Relaxed crystal structures

KSb3O4Cl2 (Amm2), relaxed in r2SCAN+rVV10:
{"group": "Amm2", "cell": {"a": 5.37, "b": 5.362, "c": 12.459}, "sites": [["K", "2a", 0, 0, 0], ["Sb", "2a", 0, 0, 0.2734], ["Sb", "2b", 0.5, 0, 0.4398], ["Sb", "2b", 0.5, 0, 0.7692], ["O", "8f", 0.2621, 0.2375, 0.3539], ["Cl", "2a", 0, 0, 0.6277], ["Cl", "2b", 0.5, 0, 0.1134]]}

K3RhCl6 (P21/c), relaxed in r2SCAN+rVV10:
{"group": "P2_1/n", "cell": {"a": 7.021, "b": 7.48, "c": 10.221, "beta": 89.52}, "sites": [["Rh", "2a", 0, 0, 0], ["K", "2d", 0, 0, 0.5], ["K", "4e", 0.5277, 0.9193, 0.2551], ["Cl", "4e", 0.1011, 0.0244, 0.2178], ["Cl", "4e", 0.7219, 0.1634, 0.0496], ["Cl", "4e", 0.1559, 0.2704, 0.9479]]}

K2In2Al3F13 (Cmmm), relaxed in r2SCAN+rVV10:
{"group": "Cmmm", "cell": {"a": 25.251, "b": 6.141, "c": 3.624}, "sites": [["Al", "2a", 0, 0, 0], ["Al", "4g", 0.1436, 0, 0], ["F", "2d", 0, 0, 0.5], ["F", "4h", 0.1426, 0, 0.5], ["F", "4g", 0.0714, 0, 0], ["F", "4g", 0.2144, 0, 0], ["F", "4i", 0, 0.2884, 0], ["F", "8p", 0.1406, 0.2894, 0], ["K", "4h", 0.4309, 0, 0.5], ["In", "4h", 0.2908, 0, 0.5]]}

K2In2Al3F13 (P2/m), relaxed in r2SCAN+rVV10:
{"group": "P2/m", "cell": {"a": 6.804, "b": 3.636, "c": 12.374, "beta": 101.52}, "sites": [["Al", "1a", 0, 0, 0], ["Al", "2m", 0.1496, 0, 0.7352], ["F", "1b", 0, 0.5, 0], ["F", "2n", 0.1456, 0.5, 0.7377], ["F", "2m", 0.0409, 0, 0.8586], ["F", "2m", 0.255, 0, 0.6154], ["F", "2m", 0.2583, 0, 0.0542], ["F", "2m", 0.3931, 0, 0.8207], ["F", "2m", 0.9001, 0, 0.6535], ["K", "1e", 0.5, 0.5, 0], ["K", "1f", 0, 0.5, 0.5], ["In", "2n", 0.6325, 0.5, 0.7358]]}

K2In2Al3F13 (C2/m), relaxed in r2SCAN+rVV10:
{"group": "C2/m", "cell": {"a": 11.85, "b": 3.66, "c": 13.446, "beta": 98.19}, "sites": [["Al", "2a", 0, 0, 0], ["Al", "4i", 0.0465, 0, 0.2743], ["F", "2b", 0, 0.5, 0], ["F", "4i", 0.5436, 0, 0.2682], ["F", "4i", 0.0511, 0, 0.1368], ["F", "4i", 0.1417, 0, 0.9773], ["F", "4i", 0.1969, 0, 0.2973], ["F", "4i", 0.893, 0, 0.2517], ["F", "4i", 0.033, 0, 0.4051], ["K", "4i", 0.2916, 0, 0.136], ["In", "4i", 0.8309, 0, 0.4185]]}

K2Ga2Al3F13 (C2/m), relaxed in r2SCAN+rVV10:
{"group": "C2/m", "cell": {"a": 11.722, "b": 3.664, "c": 13.385, "beta": 97.4}, "sites": [["Al", "2a", 0, 0, 0], ["Al", "4i", 0.0454, 0, 0.2756], ["F", "2b", 0, 0.5, 0], ["F", "4i", 0.5398, 0, 0.2686], ["F", "4i", 0.0489, 0, 0.1374], ["F", "4i", 0.1434, 0, 0.9773], ["F", "4i", 0.1954, 0, 0.2989], ["F", "4i", 0.8889, 0, 0.255], ["F", "4i", 0.0252, 0, 0.406], ["K", "4i", 0.291, 0, 0.1373], ["Ga", "4i", 0.8416, 0, 0.4117]]}

K4Al3F13 (C2/m), no spin, relaxed in r2SCAN+rVV10:
{"group": "C2/m", "cell": {"a": 26.229, "b": 3.637, "c": 5.951, "beta": 102.03}, "sites": [["K", "4i", 0.3044, 1, 0.3534], ["K", "4i", 0.4347, 1, 0.3888], ["Al", "2a", 0, 1, 0], ["Al", "4i", 0.1404, 1, 0.1617], ["F", "2b", 0, 0.5, 0], ["F", "4i", 0.0103, 1, 0.2996], ["F", "4i", 0.0706, 1, 0.0035], ["F", "4i", 0.1197, 1, 0.4278], ["F", "4i", 0.158, 1, 0.8912], ["F", "4i", 0.2063, 1, 0.3171], ["F", "4i", 0.3625, 1, 0.8419]]}

K2In2Al3F13 (P-1), relaxed in r2SCAN+rVV10:
{"group": "P-1", "cell": {"a": 7.011, "b": 7.021, "c": 13.263, "alpha": 91.88, "beta": 95.79, "gamma": 118.86}, "sites": [["K", "2i", 0.1855, 0.7295, 0.8278], ["K", "2i", 0.267, 0.7872, 0.1129], ["In", "2i", 0.0125, 0.2687, 0.4508], ["In", "2i", 0.4024, 0.8058, 0.3852], ["Al", "2i", 0.1534, 0.2148, 0.73], ["Al", "2i", 0.2513, 0.2514, 0.0007], ["Al", "2i", 0.3482, 0.2853, 0.2724], ["F", "1a", 0, 0, 0], ["F", "1e", 0.5, 0.5, 0], ["F", "2i", 0.0463, 0.6997, 0.2843], ["F", "2i", 0.0552, 0.0661, 0.2523], ["F", "2i", 0.1098, 0.1365, 0.594], ["F", "2i", 0.1096, 0.388, 0.0355], ["F", "2i", 0.1769, 0.28, 0.8666], ["F", "2i", 0.2558, 0.4772, 0.2547], ["F", "2i", 0.3339, 0.2981, 0.4056], ["F", "2i", 0.3447, 0.2435, 0.1344], ["F", "2i", 0.3548, 0.1324, 0.7466], ["F", "2i", 0.3634, 0.4961, 0.716], ["F", "2i", 0.3714, 0.0936, 0.9651], ["F", "2i", 0.4423, 0.0919, 0.2814]]}

K2In2Al3F13 (C2/m), relaxed in r2SCAN+rVV10:
{"group": "C2/m", "cell": {"a": 27.076, "b": 3.628, "c": 6.008, "beta": 110}, "sites": [["In", "4i", 0.2855, 0, 0.264], ["K", "4i", 0.4297, 0, 0.3557], ["Al", "2a", 0, 0, 0], ["Al", "4i", 0.14, 0, 0.2215], ["F", "2b", 0, 0.5, 0], ["F", "4i", 0.0128, 0, 0.3064], ["F", "4i", 0.0703, 0, 0.0375], ["F", "4i", 0.1249, 0, 0.4854], ["F", "4i", 0.1553, 0, 0.9614], ["F", "4i", 0.2092, 0, 0.4093], ["F", "4i", 0.3606, 0, 0.7756]]}
